Relaxed structures: amorphous SiO2/HfO2 with an oxide layer of 75% Cs and 25% Ac

Each slab has the added oxide between SiO2 below and HfO2 above. Learned potentials melted, quenched and relaxed it. DFT then relaxed only its middle, for up to 12 steps.

A slab (Ac2Cs6Hf24O102Si24), relaxed in r2SCAN:
158
Lattice="10.5 0 0 0 10.5 0 0 0 31" pbc="T T F"
O 1.678 7.81 5.478
O 2.26 10.498 5.71
O 1.025 2.388 5.92
O 9.948 6.637 5.943
O 1.518 5.007 5.975
O 4.038 8.484 6.129
O 7.526 5.428 6.248
Si 2.509 8.99 6.235
Si 1.042 6.544 6.259
Si 2.102 1.363 6.585
O 3.497 2.172 6.575
O 5.747 3.474 6.65
O 5.216 6.1 6.61
O 5.687 0.768 6.735
Si 0.705 3.779 6.695
O 9.637 4.157 6.668
Si 9.001 5.64 6.797
Si 6.244 4.941 7.096
Si 4.938 7.596 7.138
Si 4.978 2.168 7.19
O 6.199 8.6 7.41
O 2.074 9.091 7.788
O 1.365 6.654 7.858
Si 6.011 10.142 7.877
O 1.629 1.094 8.134
O 0.963 3.523 8.297
O 8.922 6.267 8.289
O 7.383 0.137 8.544
O 4.189 7.248 8.506
O 9.574 1.588 8.593
O 6.573 4.87 8.703
O 4.911 2.234 8.833
Si 1.471 7.997 8.783
Si 0.591 2.062 8.937
O 4.709 10.22 8.902
O 10.448 8.305 9.21
Si 8.236 1.189 9.412
Si 9.3 7.221 9.539
O 7.552 2.663 9.73
Si 4.644 0.984 9.885
Si 6.761 4.022 10.088
Si 3.831 7.261 10.087
O 2.3 7.789 10.13
O 8.031 7.957 10.299
O 0.78 1.968 10.541
O 3.194 0.972 10.562
O 8.676 0.552 10.798
O 2.721 3.557 10.758
O 5.364 3.679 10.81
O 3.86 5.808 10.781
O 9.902 6.711 11.017
O 4.728 8.215 10.997
O 5.735 0.783 11.054
Si 2.243 2.087 11.216
O 7.465 4.955 11.25
Si 4.009 4.329 11.357
Si 8.828 7.78 11.756
Si 8.894 0.336 12.4
O 9.206 9.182 12.422
Si 5.903 0.421 12.64
Si 4.875 7.976 12.623
Si 7.095 5.663 12.716
O 5.754 6.571 12.728
O 2.35 1.955 12.817
Cs 10.159 3.98 12.768
O 4.009 3.955 12.943
O 8.219 6.871 12.931
O 5.693 9.354 13.028
O 7.428 0.699 13.067
O 10.012 1.14 13.121
O 4.88 1.395 13.446
O 3.595 7.808 13.507
Si 3.669 2.49 13.709
Cs 1.406 9.545 13.697
O 7.289 4.77 14
O 3.34 2.703 15.209
Cs 3.756 5.557 15.369
O 9.692 8.245 15.824
Ac 8.03 6.596 15.853
Cs 6.737 2.708 16.321
Cs 0.506 2.26 16.377
Cs 4.508 8.865 16.398
O 9.305 5.186 17.094
Hf 0.46 8.89 17.15
O 6.139 5.924 17.168
O 1.67 7.354 17.203
O 1.989 10.253 17.182
O 9.544 0.115 17.507
Ac 2.123 5.559 18.751
O 4.18 6.831 18.895
O 0.259 3.875 19.006
O 4.289 4.152 19.008
Hf 9.117 5.12 19.04
O 7.247 1.345 19.075
O 7.374 4.021 19.072
Hf 5.797 5.584 19.103
O 4.158 9.418 19.142
O 0.459 9.266 19.177
O 7.265 9.362 19.186
Hf 2.351 10.492 19.163
Hf 8.964 0.067 19.315
O 3.885 1.398 19.401
O 7.749 6.62 19.387
Hf 5.648 0.259 19.73
O 1.133 1.385 19.712
O 10.409 6.555 19.719
Hf 4.13 3.022 20.644
Hf 4.018 7.943 20.598
O 9.186 1.593 20.685
Hf 7.446 2.79 20.666
Hf 0.363 2.869 20.702
Hf 7.349 8.041 20.705
O 2.301 6.902 20.77
Hf 0.624 8.044 20.766
O 5.71 6.856 20.869
O 5.738 1.653 21.123
O 2.248 3.804 21.088
O 9.146 4.144 21.129
O 9.19 9.104 21.083
O 2.277 9.449 21.069
O 5.777 4.165 21.168
O 5.721 9.384 21.218
O 0.481 2.933 22.833
O 3.978 2.932 22.829
O 7.48 2.932 22.831
O 0.48 8.187 22.817
O 3.98 8.182 22.818
O 7.477 8.184 22.819
O 0.479 0.213 23.014
O 3.979 0.208 23.013
O 7.479 0.208 23.016
O 0.48 5.458 23.013
O 3.98 5.455 23.024
O 7.481 5.456 23.022
Hf 2.229 4.341 23.313
Hf 5.73 4.342 23.314
Hf 9.23 4.341 23.315
Hf 2.229 9.593 23.3
Hf 5.728 9.592 23.299
Hf 9.229 9.595 23.299
Hf 0.48 1.674 24.412
Hf 3.979 1.674 24.409
Hf 7.479 1.674 24.411
Hf 0.48 6.929 24.4
Hf 3.98 6.93 24.405
Hf 7.481 6.931 24.405
O 2.229 0.525 24.831
O 5.728 0.525 24.829
O 9.229 0.525 24.833
O 2.231 2.967 24.785
O 5.728 2.967 24.784
O 9.228 2.967 24.787
O 2.225 5.78 24.835
O 5.73 5.78 24.838
O 9.233 5.781 24.835
O 2.228 8.22 24.771
O 5.728 8.221 24.772
O 9.226 8.22 24.768

A slab (Ac2Cs6Hf24O102Si24), relaxed in r2SCAN:
158
Lattice="10.5 0 0 0 10.5 0 0 0 31" pbc="T T F"
O 0.426 2.668 5.437
O 5.72 2.302 5.502
O 3.056 2.138 5.559
O 8.345 2.953 5.59
O 6.562 4.777 6.068
Si 6.883 3.196 6.197
Si 9.728 3.36 6.298
Si 4.426 1.811 6.35
Si 1.737 2.535 6.393
O 10.031 4.957 6.423
O 4.343 6.039 6.392
O 3.531 8.483 6.47
O 1.696 6.511 6.571
O 4.562 0.267 6.726
Si 3.181 6.99 6.972
Si 5.746 5.693 7.117
O 1.871 3.975 7.161
Si 0.891 5.282 7.263
O 1.403 1.349 7.469
O 6.633 6.939 7.605
Si 4.098 9.515 7.593
O 4.299 2.592 7.773
O 6.863 2.815 7.792
O 9.836 2.84 7.852
O 9.449 0.381 8.327
Si 0.095 1.511 8.425
O 5.412 4.876 8.478
O 5.341 8.984 8.482
Si 5.512 3.273 8.592
O 3.284 7.019 8.607
O 7.892 8.933 8.654
O 2.936 9.624 8.745
O 0.522 5.616 8.801
Si 6.588 8.017 8.809
Si 8.515 10.169 9.501
Si 2.786 8.239 9.56
O 7.161 0.61 9.702
O 1.226 7.977 9.901
O 0.221 1.936 10.014
O 5.839 2.814 10.132
Si 0.66 6.457 10.161
O 6.299 7.229 10.159
Si 6.816 1.676 10.835
O 9.748 6.645 10.913
O 3.656 8.36 10.914
O 9.165 9.855 10.896
O 1.874 5.768 11.02
Si 9.875 2.608 11.249
O 9.676 4.199 11.232
O 4.604 5.452 11.421
Si 6.004 6.326 11.441
O 8.298 2.122 11.466
O 7.346 5.494 11.707
Si 9.009 5.537 11.914
O 5.847 1.025 12.009
Si 3.087 5.547 12.056
O 3.127 1.527 12.169
Cs 0.921 9.694 12.311
O 0.525 2.362 12.449
Si 4.161 8.171 12.438
O 5.654 7.514 12.569
O 2.671 4.137 12.786
Si 4.476 0.836 12.858
Si 2.089 2.594 12.909
O 3.166 6.949 12.995
O 4.173 9.684 13.064
O 9.299 5.898 13.405
Cs 8.258 8.528 13.78
O 4.646 1.555 14.287
O 2.092 2.155 14.477
Cs 0.765 5.204 15.277
Si 3.523 2.11 15.422
O 3.781 3.537 16.022
O 3.339 0.898 16.444
O 0.213 8.692 16.477
Ac 0.45 0.514 16.683
Cs 5.041 7.977 16.958
O 2.371 6.764 17.115
Cs 6.952 2.1 17.195
O 9.969 2.923 17.359
Hf 1.276 8.055 18.105
O 9.197 0.121 18.209
O 1.823 2.284 18.188
Ac 3.173 4.784 18.211
O 5.58 4.84 18.236
Cs 8.531 5.702 18.174
O 2.038 9.893 18.193
O 5.179 10.453 18.526
Hf 3.408 0.872 18.593
Si 0.418 3.002 18.639
O 0.729 4.511 19.208
O 10.055 7.933 19.351
O 4.175 2.596 19.633
O 4.335 7.959 19.816
O 7.236 2.91 19.891
O 1.912 7.161 19.875
Hf 9.133 9.655 19.865
O 10.492 2.343 20.06
Hf 5.776 4.327 20.098
O 7.244 8.791 20.071
Hf 5.315 9.568 20.343
O 3.431 0.246 20.559
O 4.019 5.189 20.594
O 6.94 5.783 20.66
O 0.455 10.018 20.812
O 9.598 5.859 21.23
O 8.725 0.573 21.344
Hf 0.321 4.371 21.297
Hf 3.454 6.956 21.329
Hf 0.463 7.453 21.354
O 5.77 0.704 21.533
Hf 3.949 1.911 21.545
Hf 7.364 1.999 21.598
Hf 7.395 7.364 21.614
Hf 0.165 1.217 21.693
O 1.666 5.683 21.831
O 1.949 2.649 21.954
O 5.573 3.197 22.05
O 9.126 8.358 22.024
O 9.251 3.052 22.139
O 5.574 8.185 22.065
O 2.134 8.318 22.164
O 0.336 1.824 23.724
O 3.838 1.825 23.721
O 7.346 1.822 23.725
O 0.336 7.076 23.714
O 3.837 7.077 23.714
O 7.341 7.071 23.716
O 0.334 4.35 23.916
O 3.835 4.349 23.917
O 7.338 4.349 23.917
O 0.336 9.603 23.908
O 3.84 9.603 23.91
O 7.339 9.599 23.905
Hf 2.084 3.235 24.207
Hf 5.586 3.237 24.208
Hf 9.086 3.232 24.211
Hf 2.086 8.488 24.194
Hf 5.588 8.486 24.198
Hf 9.087 8.482 24.194
Hf 0.336 0.567 25.304
Hf 3.839 0.571 25.303
Hf 7.339 0.565 25.303
Hf 0.335 5.824 25.3
Hf 3.834 5.825 25.301
Hf 7.337 5.822 25.303
O 2.088 1.862 25.678
O 5.586 1.863 25.678
O 9.087 1.859 25.686
O 2.084 4.675 25.731
O 5.586 4.677 25.73
O 9.084 4.673 25.733
O 2.083 7.116 25.666
O 5.583 7.117 25.672
O 9.087 7.114 25.672
O 2.087 9.921 25.723
O 5.591 9.921 25.726
O 9.085 9.916 25.724

A slab (Ac2Cs6Hf24O102Si24), relaxed in r2SCAN:
158
Lattice="10.5 0 0 0 10.5 0 0 0 30" pbc="T T F"
O 8.34 2.939 5.132
O 9.342 5.638 5.372
O 2.795 9.296 5.563
O 4.373 0.968 5.72
O 0.444 3.66 5.73
O 0.24 7.899 5.696
Si 9.357 4.074 5.818
O 2.63 5.498 5.837
O 7.881 7.636 6.093
O 5.598 9.187 6.143
Si 9.432 7.019 6.239
O 2.979 3.093 6.337
O 5.832 3.13 6.261
Si 4.148 9.952 6.268
O 5.072 6.774 6.43
Si 1.552 8.604 6.435
Si 7.42 2.819 6.541
Si 1.805 4.212 6.462
Si 4.413 2.364 6.569
Si 6.339 7.835 6.707
Si 3.541 6.37 6.885
O 8.438 3.956 7.216
O 2.469 7.542 7.3
O 0.802 9.751 7.299
O 7.462 1.465 7.474
O 9.897 6.681 7.78
O 1.189 4.68 7.919
O 3.784 10.035 7.86
O 4.423 2.023 8.157
O 3.766 5.393 8.16
O 6.7 7.83 8.284
Si 0.62 0.262 8.538
O 9.77 1.144 8.525
O 1.883 1.278 8.539
Si 3.447 0.871 8.722
Si 0.252 5.694 8.78
Si 8.202 1.289 8.928
O 6.658 5.295 8.943
O 7.291 10.45 9.207
Si 5.013 5.12 9.285
O 9.453 4.718 9.41
Si 7.351 8.856 9.446
O 8.967 8.712 9.589
O 0.717 9.88 9.877
O 4.945 3.628 10.03
Si 7.973 5.186 10.021
O 0.762 6.439 10.094
O 3.706 0.568 10.265
O 8.116 2.168 10.26
Si 9.951 9.373 10.727
O 4.9 5.815 10.823
O 8.555 6.501 10.803
O 6.59 8.656 10.86
O 7.172 4.44 11.286
Cs 0.987 3.155 11.367
Si 5.537 4.341 11.404
Si 10.131 6.617 11.367
O 9.289 0.142 11.477
Si 8.215 1.36 11.72
O 10.287 8.201 11.775
Si 3.449 0.246 11.869
O 6.767 0.667 12.001
Si 6.249 9.62 12.143
O 4.652 9.678 12.271
O 2.068 10.158 12.292
O 10.486 5.676 12.549
O 3.76 1.694 12.565
Cs 2.772 7.247 12.782
O 8.64 2.315 12.889
O 5.173 3.832 12.883
O 7.014 8.968 13.415
Si 3.863 2.903 13.636
O 2.597 3.813 13.743
Cs 7.875 6.191 13.8
Cs 0.62 0.981 14.35
Ac 7.013 2.686 14.733
O 4.526 2.375 15.03
Si 6.969 9.387 15.047
O 5.573 10.19 15.159
O 8.21 10.442 15.367
O 7.096 8.04 15.889
O 8.984 2.695 16.126
O 7.125 4.806 16.276
O 2.607 0.318 16.422
Hf 4.628 0.701 16.626
Cs 2.187 4.26 16.642
Cs 10.391 8.098 16.731
O 6.554 1.55 16.942
Hf 8.487 0.967 17.162
Hf 8.459 4.133 17.546
O 0.048 1.244 17.915
O 10.052 5.25 17.896
Ac 6.273 6.774 17.885
O 4.862 9.668 17.974
O 3.739 1.735 18.229
Hf 1.917 0.653 18.25
O 3.923 6.12 18.41
O 8.499 9.961 18.365
O 8.469 2.42 18.826
O 1.919 9.218 18.802
O 8.485 7.481 18.856
O 7.702 5.072 19.112
O 1.73 2.673 19.403
Hf 9.549 6.01 19.717
O 5.624 2.935 19.777
O 1.105 6.643 19.816
Hf 4.883 9.571 19.904
Hf 10.364 2.169 19.952
O 6.296 8.201 20.047
Hf 3.694 2.546 20.092
Hf 2.998 6.169 20.077
Hf 8.084 9.163 20.072
O 6.53 0.266 20.217
O 0.975 0.405 20.394
Hf 7.207 2.106 20.395
Hf 1.294 8.993 20.647
O 9.675 4.05 20.689
O 3.549 8.026 20.722
O 3.889 0.663 20.795
O 9.008 0.834 20.817
O 3.663 4.415 20.808
O 9.779 8.087 20.82
O 2.591 2.518 22.415
O 7.842 2.518 22.405
O 2.592 6.017 22.417
O 7.843 6.018 22.405
O 2.591 9.52 22.416
O 7.842 9.519 22.406
O 5.117 2.514 22.611
O 10.369 2.515 22.606
O 5.117 6.013 22.609
O 10.37 6.015 22.604
O 5.117 9.514 22.611
O 10.368 9.513 22.607
Hf 4.004 0.764 22.903
Hf 9.256 0.764 22.891
Hf 4.004 4.263 22.902
Hf 9.256 4.264 22.89
Hf 4.005 7.763 22.901
Hf 9.256 7.764 22.89
Hf 1.339 2.513 23.998
Hf 6.593 2.513 23.992
Hf 1.338 6.013 23.998
Hf 6.593 6.013 23.992
Hf 1.339 9.513 23.998
Hf 6.593 9.512 23.993
O 0.192 0.764 24.419
O 2.633 0.767 24.375
O 5.446 0.763 24.424
O 7.886 0.766 24.363
O 0.192 4.265 24.42
O 2.633 4.264 24.374
O 5.446 4.263 24.423
O 7.886 4.266 24.361
O 0.191 7.762 24.42
O 2.634 7.766 24.372
O 5.445 7.763 24.423
O 7.885 7.765 24.36

A slab (Ac2Cs6Hf24O102Si24), relaxed in r2SCAN:
158
Lattice="10.5 0 0 0 10.5 0 0 0 30" pbc="T T F"
O 6.88 1.986 5.114
O 9.453 3.037 5.104
O 0.9 5.006 5.208
O 8.8 5.603 5.329
O 7.811 8.13 5.349
O 8.746 0.333 5.487
O 3.539 5.602 5.505
O 6.226 5.941 5.608
Si 8.409 1.913 5.69
Si 9.922 4.499 5.724
O 1.839 7.519 5.718
O 4.389 0.881 5.767
O 4.967 3.49 5.813
Si 5.539 1.998 6.037
Si 2.026 5.938 5.971
Si 7.684 6.596 5.951
O 10.185 8.838 6.037
O 2.057 10.131 6.019
Si 4.941 5.082 6.124
Si 8.664 9.329 6.098
Si 1.22 8.806 6.461
Si 3.386 0.126 6.808
O 8.416 2.32 7.261
O 10.035 4.465 7.353
O 3.985 9.291 7.494
O 5.978 1.661 7.583
O 1.813 5.718 7.572
O 7.998 6.759 7.565
O 8.048 9.364 7.618
O 4.933 5.23 7.727
O 3.024 1.074 8.052
O 1.264 8.725 8.082
O 1.68 3.224 8.15
Si 0.859 4.606 8.267
O 5.887 7.891 8.276
Si 7.259 2.281 8.377
Si 7.469 8.053 8.417
Si 4.512 8.521 8.795
Si 2.79 2.372 8.946
O 10.216 0.132 9.034
O 6.742 3.694 8.999
Si 5.25 4.371 9.048
O 4.164 3.181 9.216
O 3.603 7.277 9.333
Si 0.639 9.322 9.404
O 7.846 1.411 9.605
O 0.587 4.967 9.833
O 7.711 8.045 10.009
Si 9.25 0.811 10.148
O 10.223 8.171 10.068
O 4.69 9.519 10.059
O 5.179 5.352 10.328
O 2.22 1.981 10.389
O 1.729 9.742 10.496
Si 4.023 6.464 10.682
O 10.058 2.005 10.874
Si 8.914 8.512 10.971
O 2.772 5.591 11.212
O 8.883 10.136 11.208
Si 1.232 5.113 11.335
Si 1.06 2.13 11.498
Si 4.764 9.188 11.689
O 4.585 7.518 11.762
O 1.189 3.643 12.072
Si 1.844 9.884 12.116
O 0.49 6.136 12.315
Cs 6.579 2.216 12.438
O 9.032 7.782 12.39
O 3.404 9.766 12.445
O 6.018 9.805 12.361
O 1.308 0.893 12.524
O 0.951 8.747 12.824
Si 10.482 7.455 13.159
Cs 7.998 9.922 14.264
O 10.305 7.232 14.699
O 8.834 2.143 15.102
Cs 1.276 4.126 15.228
Cs 8.35 4.682 16.144
Cs 3.656 0.514 16.313
Cs 4.069 6.155 16.706
O 8.906 8.992 16.719
Ac 9.933 0.891 16.768
Hf 0.041 7.851 16.854
O 1.274 9.31 16.92
O 1.471 2.141 17.08
O 1.117 6.102 17.08
O 8.261 0.991 18.635
Ac 6.988 9.261 18.561
O 5.557 0.866 18.791
O 2.836 4.166 18.754
O 8.211 7.103 18.77
O 5.519 7.217 18.826
O 2.872 0.495 18.888
O 0.31 4.047 18.948
O 5.594 4.086 18.921
O 8.078 4.065 18.91
O 2.794 7.616 18.876
O 0.233 7.74 18.9
O 0.356 0.564 19.033
Hf 1.666 2.377 19.093
Hf 1.567 5.791 19.125
Hf 1.674 9.356 19.307
Hf 6.868 2.38 19.369
Hf 6.9 5.728 19.468
Hf 4.28 0.554 20.417
Hf 4.16 4.101 20.427
Hf 4.221 7.585 20.434
O 8.416 9.331 20.41
Hf 9.468 0.607 20.485
Hf 9.496 4.038 20.487
Hf 9.422 7.537 20.475
O 3.128 2.351 20.565
O 3.068 5.828 20.626
O 3.088 9.321 20.744
O 8.303 2.319 20.81
O 0.342 5.868 20.811
O 5.579 9.315 20.773
O 0.363 2.339 20.875
O 5.621 2.331 20.945
O 8.306 5.771 20.91
O 0.383 9.303 20.933
O 5.577 5.808 20.98
O 4.465 0.577 22.581
O 9.714 0.574 22.577
O 4.463 4.074 22.581
O 9.713 4.069 22.573
O 4.463 7.574 22.58
O 9.711 7.573 22.573
O 1.744 0.573 22.772
O 6.994 0.579 22.775
O 1.744 4.076 22.768
O 6.992 4.076 22.775
O 1.743 7.574 22.773
O 6.993 7.577 22.78
Hf 0.629 2.324 23.054
Hf 5.878 2.327 23.064
Hf 0.63 5.822 23.055
Hf 5.881 5.826 23.065
Hf 0.631 9.324 23.056
Hf 5.881 9.328 23.063
Hf 3.216 0.574 24.164
Hf 8.468 0.576 24.164
Hf 3.214 4.074 24.164
Hf 8.468 4.074 24.162
Hf 3.217 7.573 24.165
Hf 8.47 7.574 24.165
O 4.514 2.324 24.541
O 9.766 2.325 24.533
O 4.515 5.825 24.539
O 9.766 5.822 24.53
O 4.514 9.323 24.536
O 9.767 9.319 24.532
O 2.071 2.326 24.58
O 7.323 2.327 24.589
O 2.071 5.824 24.585
O 7.325 5.825 24.591
O 2.072 9.325 24.586
O 7.324 9.33 24.59

A slab (Ac2Cs6Hf24O102Si24), relaxed in r2SCAN:
158
Lattice="10.5 0 0 0 10.5 0 0 0 31" pbc="T T F"
O 8.882 0.385 5.439
O 0.942 1.291 5.533
O 3.593 0.827 5.667
O 0.524 9.231 5.662
O 6.196 0.616 5.752
O 0.556 6.672 5.894
Si 10.387 0.167 6.019
O 7.774 2.646 6.232
O 2.601 3.229 6.175
Si 7.65 1.052 6.285
Si 2.325 1.642 6.276
O 9.667 4.363 6.391
O 2.803 8.039 6.399
Si 1.197 8.036 6.515
O 5.389 7.23 6.582
Si 4.857 0.524 6.65
O 7.023 5.058 6.655
Si 8.195 3.984 7.012
O 4.294 5.002 6.986
Si 0.125 5.529 6.96
Si 5.708 5.776 7.243
Si 4.173 8.086 7.259
Si 2.924 4.26 7.39
O 4.696 9.592 7.351
O 10.269 0.291 7.63
O 1.544 5.079 7.62
O 7.701 0.554 7.837
O 2.305 1.253 7.879
O 4.858 1.587 7.908
O 9.619 6.216 8.054
O 0.794 8.129 8.112
O 8.791 8.791 8.534
Si 8.999 10.402 8.54
O 8.339 3.732 8.608
Si 3.509 1.893 8.785
O 3.242 3.494 8.795
O 5.988 5.991 8.831
O 3.883 7.493 8.753
Si 9.894 7.629 8.79
Si 4.873 6.699 9.803
O 9.129 0.358 10.062
Si 8.664 3.7 10.171
O 3.605 1.431 10.311
Cs 6.165 10.289 10.297
O 10.027 2.789 10.428
O 10.09 7.368 10.362
O 4.038 5.674 10.743
O 8.764 5.153 10.793
O 5.651 7.654 10.816
O 7.728 2.57 10.914
Si 9.1 1.591 11.168
Cs 1.492 4.462 11.476
Si 9.299 6.52 11.567
Si 4.025 1.802 11.919
O 4.483 3.391 11.884
O 7.997 7.446 11.889
Si 4.681 4.96 12.106
O 6.209 5.494 12.156
Si 6.427 7.163 12.228
O 5.099 0.853 12.482
O 9.317 1.12 12.62
O 2.567 1.759 12.696
O 10.217 6.22 12.79
Cs 0.448 9.332 13.088
O 3.931 5.479 13.457
O 5.859 7.858 13.487
Cs 7.728 3.705 14.15
Si 2.401 2.029 14.311
Cs 7.299 10.085 14.286
O 2.452 3.698 14.426
O 0.965 1.728 14.911
Si 3.75 4.647 14.887
O 3.553 1.223 15.11
Cs 3.586 8.459 15.067
O 4.997 3.708 15.21
O 0.741 9.617 15.984
O 3.234 5.533 16.148
O 6.659 1.695 16.282
Ac 0.663 4.47 16.252
O 8.372 8.121 16.317
Hf 4.664 2.095 16.543
O 0.144 6.624 16.549
O 6.911 5.76 16.603
O 9.635 2.489 16.67
Hf 0.514 0.94 16.773
Si 7.102 7.371 16.906
O 5.778 8.288 16.866
O 2.916 3.108 17.054
Hf 10.239 8.397 17.195
O 9.379 0.089 17.611
Hf 8.034 1.662 17.633
O 4.584 0.846 18.144
Hf 3.44 4.689 18.19
O 5.219 3.457 18.256
O 1.389 1.434 18.467
O 7.909 3.515 18.515
Hf 6.532 5.111 18.497
O 1.325 8.509 18.534
O 7.303 7.069 18.583
O 1.579 5.152 18.674
O 4.778 6.084 18.698
O 7.109 0.295 18.934
Ac 5.04 8.893 19.02
O 9.258 8.524 19.13
Hf 4.739 2.021 19.789
O 9.451 1.564 19.946
O 9.524 5.273 19.857
Hf 8.61 10.199 20.031
Si 1.237 8.427 20.14
O 3.396 3.53 20.191
Hf 8.535 7.027 20.26
O 3.25 0.552 20.393
Hf 1.192 1.413 20.374
Hf 8.748 3.424 20.358
Hf 0.955 5.314 20.511
O 7.072 5.356 20.541
O 2.664 7.584 20.477
O 6.676 2.334 20.632
O 0.616 9.937 20.609
O 7.188 8.748 20.7
O 0.388 3.402 20.793
O 0.192 7.271 20.793
O 4.724 8.936 21.68
O 4.626 1.95 21.935
O 4.615 5.484 21.869
O 8.133 0.195 22.162
O 2.142 1.873 22.339
O 8.143 3.664 22.273
O 2.134 5.388 22.278
O 8.133 7.054 22.272
Hf 3.623 7.256 22.332
Hf 3.663 0.133 22.402
Hf 3.703 3.749 22.374
O 2.323 8.984 22.494
Hf 6.593 1.94 22.644
Hf 6.593 5.443 22.643
Hf 6.593 8.941 22.647
O 5.703 0.191 23.269
O 10.178 1.931 23.3
O 5.705 3.691 23.262
O 10.177 5.436 23.303
O 5.702 7.191 23.27
O 10.177 8.935 23.311
Hf 9.115 0.189 24.016
Hf 9.117 3.689 24.003
Hf 9.115 7.189 24.012
O 2.755 0.187 24.189
Hf 1.429 1.936 24.236
O 2.757 3.691 24.188
Hf 1.43 5.437 24.238
O 2.759 7.189 24.2
Hf 1.43 8.935 24.242
O 7.901 1.938 24.363
O 7.899 5.433 24.359
O 7.898 8.935 24.369
O 0.39 0.189 25.085
O 0.39 3.684 25.076
O 0.389 7.183 25.083

A slab (Ac2Cs6Hf24O102Si24), relaxed in r2SCAN:
158
Lattice="10.5 0 0 0 10.5 0 0 0 30" pbc="T T F"
O 8.595 2.858 5.03
O 0.786 3.398 5.207
O 10.207 0.818 5.295
O 5.875 2.416 5.352
O 2.65 5.409 5.369
O 3.262 2.797 5.505
Si 10.053 2.413 5.633
O 3.583 8.041 5.579
O 1.741 9.798 5.571
O 4.184 0.282 5.791
Si 7.246 3.088 5.932
Si 2.167 3.931 5.91
Si 4.482 1.883 6.036
O 9.866 8.601 5.989
O 5.073 6.066 6.143
Si 0.245 10.005 6.105
O 7.181 4.684 6.214
Si 3.532 6.531 6.183
O 7.477 7.368 6.18
Si 3.209 9.513 6.166
Si 6.567 6.095 6.717
Si 8.673 8.107 7.013
O 10.048 2.59 7.243
O 7.49 2.323 7.341
O 2.063 4.099 7.544
O 4.572 2.184 7.625
O 2.935 6.519 7.703
O 0.291 10.341 7.695
O 3.147 9.309 7.769
O 8.343 9.506 7.807
Si 8.811 2.454 8.263
O 6.499 6.269 8.338
O 8.938 7.068 8.282
Si 2.335 5.307 8.615
Si 9.527 10.202 8.705
O 8.843 3.81 9.107
O 4.833 0.079 9.245
O 9.003 1.152 9.183
Si 4.72 1.705 9.168
Si 7.673 6.791 9.322
Si 3.672 9.465 9.266
O 0.974 5.708 9.417
O 3.426 5.016 9.785
O 6.043 2.257 9.919
O 3.405 2.115 9.981
O 4.319 8.157 10.011
O 9.974 9.404 10.007
O 7.352 8.195 10.064
O 2.402 9.858 10.203
O 7.783 5.662 10.49
Si 8.608 4.247 10.623
Si 0.58 5.784 10.995
O 7.235 0.227 11.123
Si 6.73 1.81 11.347
Si 2.719 2.377 11.441
O 1.225 2.772 11.412
O 7.953 2.999 11.422
O 9.927 4.734 11.419
Si 3.371 5.127 11.406
O 10.492 7.247 11.352
Si 7.276 9.141 11.383
Si 10.132 8.794 11.473
Si 4.519 7.931 11.61
Si 2.365 9.966 11.82
O 1.918 5.669 11.891
O 4.418 6.319 11.91
O 3.663 3.673 12.054
O 5.95 8.536 12.158
O 8.683 8.911 12.235
O 2.882 0.918 12.303
O 0.813 9.609 12.281
O 3.35 8.775 12.397
O 5.977 1.908 12.701
Cs 9.926 1.867 13.457
Cs 6.315 4.579 13.585
Cs 5.562 0.373 15.03
Cs 10.124 8.685 15.515
O 8.673 0.617 15.807
O 5.775 4.237 16.345
Cs 4.032 6.988 16.596
O 3.512 1.775 16.863
Cs 0.77 3.944 16.862
O 8.324 6.425 16.871
O 8.425 3.221 17.138
Hf 7.299 4.756 17.431
O 1.772 8.404 17.541
Hf 8.418 1.216 17.575
O 7.288 9.519 17.737
Hf 4.546 3.18 17.751
O 3.261 4.545 18.137
Hf 7.936 7.75 18.341
O 10.235 1.333 18.351
O 6.471 1.512 18.525
O 6.098 6.784 18.491
Ac 2.303 0.569 18.59
O 6.142 4.205 18.975
O 9.779 8.471 18.955
Hf 1.221 7.628 19.199
O 0.472 5.699 19.267
O 4.476 9.524 19.412
O 4.281 2.439 19.621
Hf 6.393 10.169 19.553
O 1.429 2.408 19.809
O 8.08 6.022 19.819
O 8.414 0.483 19.95
O 2.94 6.869 20.115
O 8.288 3.234 20.348
Hf 6.142 5.917 20.283
O 7.495 8.601 20.295
O 1.873 9.251 20.266
Hf 10.002 2.071 20.378
Hf 6.335 2.569 20.412
Ac 2.757 4.209 20.558
Hf 9.736 5.574 20.794
Hf 9.344 9.339 20.8
Hf 3.64 8.55 20.895
O 5.891 0.697 21.21
O 0.056 0.397 21.338
O 5.505 4.208 21.321
O 5.324 7.414 21.318
O 10.417 7.452 21.277
O 0.201 3.937 21.359
O 9.326 2.233 22.947
O 9.321 5.732 22.948
O 4.076 2.227 22.953
O 4.072 5.731 22.95
O 4.075 9.231 22.953
O 9.324 9.224 22.95
O 1.352 2.226 23.148
O 6.603 2.227 23.139
O 6.599 5.727 23.14
O 6.601 9.228 23.141
O 1.35 5.727 23.153
O 1.351 9.221 23.151
Hf 0.239 0.474 23.433
Hf 5.485 0.477 23.434
Hf 0.237 3.976 23.434
Hf 5.486 3.976 23.431
Hf 0.235 7.474 23.44
Hf 5.485 7.477 23.43
Hf 2.823 2.224 24.538
Hf 8.073 2.227 24.53
Hf 2.824 5.725 24.539
Hf 8.07 5.726 24.531
Hf 2.823 9.223 24.54
Hf 8.07 9.226 24.532
O 4.116 0.479 24.91
O 9.364 0.48 24.9
O 4.116 3.976 24.904
O 9.364 3.979 24.903
O 4.119 7.477 24.907
O 9.364 7.476 24.912
O 1.674 0.473 24.963
O 6.924 0.477 24.958
O 1.674 3.975 24.965
O 6.922 3.977 24.957
O 1.676 7.474 24.971
O 6.923 7.477 24.956
